Relaxed structures from a DFT study of HCO adsorbed on Ir(111) precovered with 13.6 F per nm²

They can include metastable forms and reference structures, such as a clean host or a free molecule. Learned potentials proposed many of the starting structures, and made any amorphous part.

A slab (CF14HIr96O), relaxed in rev-vdW-DF2 with the first 64 atoms held:
113
Lattice="10.9144 0 0 -5.4572 9.4522 0 0 0 27.5" pbc="T T F"
Ir 1.364 0.788 6
Ir 4.093 0.788 6
Ir 6.822 0.788 6
Ir 9.55 0.788 6
Ir 0 3.151 6
Ir 2.729 3.151 6
Ir 5.457 3.151 6
Ir 8.186 3.151 6
Ir -1.364 5.514 6
Ir 1.364 5.514 6
Ir 4.093 5.514 6
Ir 6.822 5.514 6
Ir -2.729 7.877 6
Ir 0 7.877 6
Ir 2.729 7.877 6
Ir 5.457 7.877 6
Ir 0 0 8.228
Ir 2.729 0 8.228
Ir 5.457 0 8.228
Ir 8.186 0 8.228
Ir -1.364 2.363 8.228
Ir 1.364 2.363 8.228
Ir 4.093 2.363 8.228
Ir 6.822 2.363 8.228
Ir -2.729 4.726 8.228
Ir 0 4.726 8.228
Ir 2.729 4.726 8.228
Ir 5.457 4.726 8.228
Ir -4.093 7.089 8.228
Ir -1.364 7.089 8.228
Ir 1.364 7.089 8.228
Ir 4.093 7.089 8.228
Ir 0 1.575 10.456
Ir 2.729 1.575 10.456
Ir 5.457 1.575 10.456
Ir 8.186 1.575 10.456
Ir -1.364 3.938 10.456
Ir 1.364 3.938 10.456
Ir 4.093 3.938 10.456
Ir 6.822 3.938 10.456
Ir -2.729 6.301 10.456
Ir 0 6.301 10.456
Ir 2.729 6.301 10.456
Ir 5.457 6.301 10.456
Ir -4.093 8.665 10.456
Ir -1.364 8.665 10.456
Ir 1.364 8.665 10.456
Ir 4.093 8.665 10.456
Ir 1.364 0.788 12.684
Ir 4.093 0.788 12.684
Ir 6.822 0.788 12.684
Ir 9.55 0.788 12.684
Ir 0 3.151 12.684
Ir 2.729 3.151 12.684
Ir 5.457 3.151 12.684
Ir 8.186 3.151 12.684
Ir -1.364 5.514 12.684
Ir 1.364 5.514 12.684
Ir 4.093 5.514 12.684
Ir 6.822 5.514 12.684
Ir -2.729 7.877 12.684
Ir 0 7.877 12.684
Ir 2.729 7.877 12.684
Ir 5.457 7.877 12.684
Ir -1.361 2.366 14.927
Ir 1.369 2.361 14.943
Ir 4.093 2.364 14.936
Ir 6.811 2.355 14.892
Ir -2.714 4.722 14.912
Ir 0.017 4.728 14.938
Ir 2.741 4.727 14.949
Ir 5.457 4.732 14.919
Ir -1.359 7.083 14.946
Ir 1.377 7.089 14.949
Ir 6.829 7.074 14.946
Ir -5.456 9.449 14.945
Ir -2.726 9.444 14.944
Ir 0.006 9.441 14.941
Ir 2.739 9.449 14.944
Ir 4.103 7.087 14.955
Ir -0.01 1.575 17.091
Ir 2.728 1.571 17.086
Ir 5.446 1.565 17.07
Ir 8.184 1.591 17.098
Ir -1.337 3.947 17.071
Ir 1.382 3.934 17.09
Ir 4.131 3.931 17.093
Ir -2.732 6.27 17.096
Ir 0.015 6.303 17.092
Ir 2.748 6.297 17.099
Ir 5.488 6.264 17.102
Ir -1.36 8.65 17.088
Ir -4.092 8.653 17.091
Ir 1.38 8.675 17.096
Ir 4.095 8.675 17.099
Ir 6.856 3.883 17.169
F 5.364 1.534 18.982
F -0.033 1.584 18.988
F 2.717 1.565 18.976
C 7.24 3.222 19.016
F 1.397 3.932 18.98
F 4.146 3.924 18.997
F -1.275 4.007 18.982
F -2.727 6.249 19
F 0.029 6.314 18.982
F 2.752 6.296 18.989
F 5.491 6.255 19.003
F -1.366 8.64 18.978
F -4.09 8.651 18.982
F 1.395 8.706 18.992
F 4.089 8.683 18.994
O 7.865 2.145 19.105
H 6.916 3.758 19.93

A slab (CF14HIr96O), relaxed in rev-vdW-DF2 with the first 64 atoms held:
113
Lattice="10.9144 0 0 -5.4572 9.4522 0 0 0 27.5" pbc="T T F"
Ir 1.364 0.788 6
Ir 4.093 0.788 6
Ir 6.822 0.788 6
Ir 9.55 0.788 6
Ir 0 3.151 6
Ir 2.729 3.151 6
Ir 5.457 3.151 6
Ir 8.186 3.151 6
Ir -1.364 5.514 6
Ir 1.364 5.514 6
Ir 4.093 5.514 6
Ir 6.822 5.514 6
Ir -2.729 7.877 6
Ir 0 7.877 6
Ir 2.729 7.877 6
Ir 5.457 7.877 6
Ir 0 0 8.228
Ir 2.729 0 8.228
Ir 5.457 0 8.228
Ir 8.186 0 8.228
Ir -1.364 2.363 8.228
Ir 1.364 2.363 8.228
Ir 4.093 2.363 8.228
Ir 6.822 2.363 8.228
Ir -2.729 4.726 8.228
Ir 0 4.726 8.228
Ir 2.729 4.726 8.228
Ir 5.457 4.726 8.228
Ir -4.093 7.089 8.228
Ir -1.364 7.089 8.228
Ir 1.364 7.089 8.228
Ir 4.093 7.089 8.228
Ir 0 1.575 10.456
Ir 2.729 1.575 10.456
Ir 5.457 1.575 10.456
Ir 8.186 1.575 10.456
Ir -1.364 3.938 10.456
Ir 1.364 3.938 10.456
Ir 4.093 3.938 10.456
Ir 6.822 3.938 10.456
Ir -2.729 6.301 10.456
Ir 0 6.301 10.456
Ir 2.729 6.301 10.456
Ir 5.457 6.301 10.456
Ir -4.093 8.665 10.456
Ir -1.364 8.665 10.456
Ir 1.364 8.665 10.456
Ir 4.093 8.665 10.456
Ir 1.364 0.788 12.684
Ir 4.093 0.788 12.684
Ir 6.822 0.788 12.684
Ir 9.55 0.788 12.684
Ir 0 3.151 12.684
Ir 2.729 3.151 12.684
Ir 5.457 3.151 12.684
Ir 8.186 3.151 12.684
Ir -1.364 5.514 12.684
Ir 1.364 5.514 12.684
Ir 4.093 5.514 12.684
Ir 6.822 5.514 12.684
Ir -2.729 7.877 12.684
Ir 0 7.877 12.684
Ir 2.729 7.877 12.684
Ir 5.457 7.877 12.684
Ir 5.462 -0.001 14.945
Ir 8.185 0.001 14.949
Ir 10.908 0.004 14.937
Ir -1.365 2.365 14.95
Ir 1.369 2.358 14.943
Ir 4.101 2.355 14.945
Ir 0.004 4.715 14.935
Ir 2.74 4.722 14.943
Ir 5.475 4.729 14.946
Ir 8.19 4.718 14.921
Ir -4.092 7.094 14.909
Ir -1.345 7.074 14.893
Ir 1.377 7.089 14.94
Ir 4.101 7.088 14.946
Ir -2.726 9.442 14.928
Ir 6.825 2.364 14.954
Ir 0.003 1.579 17.09
Ir 2.743 1.553 17.093
Ir 5.457 1.561 17.102
Ir 8.187 1.579 17.099
Ir 1.377 3.927 17.084
Ir 4.111 3.933 17.09
Ir -1.368 3.96 17.096
Ir 6.846 3.967 17.102
Ir 0.023 6.285 17.069
Ir 2.747 6.297 17.086
Ir 5.496 6.302 17.097
Ir -1.371 8.643 17.099
Ir -4.106 8.668 17.068
Ir 1.355 8.659 17.097
Ir 4.093 8.663 17.091
Ir -2.691 6.344 17.173
F 2.749 1.524 18.989
F 5.454 1.541 18.997
F 0.001 1.587 18.98
F 8.191 1.576 18.989
F 1.392 3.915 18.974
F 4.115 3.931 18.982
F -1.367 3.971 18.999
F 6.861 3.974 19.003
F 0.095 6.223 18.98
F 2.761 6.292 18.976
F 5.509 6.308 19
C -2.303 7 19.018
F 1.33 8.648 18.992
F -4.185 8.686 18.98
F 4.081 8.662 18.981
O -1.685 8.082 19.106
H -2.6 6.45 19.932

A slab (CF14HIr96O), relaxed in rev-vdW-DF2 with the first 64 atoms held:
113
Lattice="10.9144 0 0 -5.4572 9.4522 0 0 0 27.5" pbc="T T F"
Ir 1.364 0.788 6
Ir 4.093 0.788 6
Ir 6.822 0.788 6
Ir 9.55 0.788 6
Ir 0 3.151 6
Ir 2.729 3.151 6
Ir 5.457 3.151 6
Ir 8.186 3.151 6
Ir -1.364 5.514 6
Ir 1.364 5.514 6
Ir 4.093 5.514 6
Ir 6.822 5.514 6
Ir -2.729 7.877 6
Ir 0 7.877 6
Ir 2.729 7.877 6
Ir 5.457 7.877 6
Ir 0 0 8.228
Ir 2.729 0 8.228
Ir 5.457 0 8.228
Ir 8.186 0 8.228
Ir -1.364 2.363 8.228
Ir 1.364 2.363 8.228
Ir 4.093 2.363 8.228
Ir 6.822 2.363 8.228
Ir -2.729 4.726 8.228
Ir 0 4.726 8.228
Ir 2.729 4.726 8.228
Ir 5.457 4.726 8.228
Ir -4.093 7.089 8.228
Ir -1.364 7.089 8.228
Ir 1.364 7.089 8.228
Ir 4.093 7.089 8.228
Ir 0 1.575 10.456
Ir 2.729 1.575 10.456
Ir 5.457 1.575 10.456
Ir 8.186 1.575 10.456
Ir -1.364 3.938 10.456
Ir 1.364 3.938 10.456
Ir 4.093 3.938 10.456
Ir 6.822 3.938 10.456
Ir -2.729 6.301 10.456
Ir 0 6.301 10.456
Ir 2.729 6.301 10.456
Ir 5.457 6.301 10.456
Ir -4.093 8.665 10.456
Ir -1.364 8.665 10.456
Ir 1.364 8.665 10.456
Ir 4.093 8.665 10.456
Ir 1.364 0.788 12.684
Ir 4.093 0.788 12.684
Ir 6.822 0.788 12.684
Ir 9.55 0.788 12.684
Ir 0 3.151 12.684
Ir 2.729 3.151 12.684
Ir 5.457 3.151 12.684
Ir 8.186 3.151 12.684
Ir -1.364 5.514 12.684
Ir 1.364 5.514 12.684
Ir 4.093 5.514 12.684
Ir 6.822 5.514 12.684
Ir -2.729 7.877 12.684
Ir 0 7.877 12.684
Ir 2.729 7.877 12.684
Ir 5.457 7.877 12.684
Ir -1.36 2.365 14.927
Ir 1.371 2.36 14.943
Ir 4.095 2.364 14.935
Ir 6.812 2.355 14.892
Ir -2.713 4.721 14.911
Ir 0.018 4.727 14.938
Ir 2.742 4.726 14.949
Ir 5.458 4.732 14.919
Ir -4.084 7.073 14.946
Ir -1.357 7.082 14.946
Ir 1.378 7.089 14.949
Ir -5.455 9.449 14.945
Ir -2.724 9.444 14.944
Ir 0.008 9.44 14.941
Ir 2.741 9.448 14.944
Ir 4.105 7.087 14.954
Ir -0.009 1.575 17.091
Ir 2.729 1.571 17.086
Ir 5.447 1.565 17.07
Ir 8.185 1.591 17.099
Ir -1.336 3.947 17.07
Ir 1.384 3.934 17.09
Ir 4.133 3.931 17.093
Ir -2.73 6.27 17.096
Ir 0.017 6.303 17.092
Ir 2.75 6.297 17.099
Ir 5.49 6.264 17.102
Ir -1.359 8.65 17.088
Ir -4.09 8.653 17.091
Ir 1.382 8.675 17.096
Ir 4.096 8.675 17.099
Ir 6.857 3.883 17.167
F 5.365 1.534 18.982
F -0.031 1.583 18.988
F 2.719 1.565 18.976
C 7.24 3.224 19.014
F 1.4 3.931 18.98
F 4.15 3.924 18.997
F -1.273 4.006 18.981
F -2.725 6.248 19
F 0.031 6.314 18.982
F 2.755 6.296 18.989
F 5.493 6.255 19.003
F -1.364 8.639 18.978
F -4.088 8.65 18.982
F 1.397 8.707 18.992
F 4.091 8.682 18.994
O 7.864 2.147 19.106
H 6.913 3.762 19.927
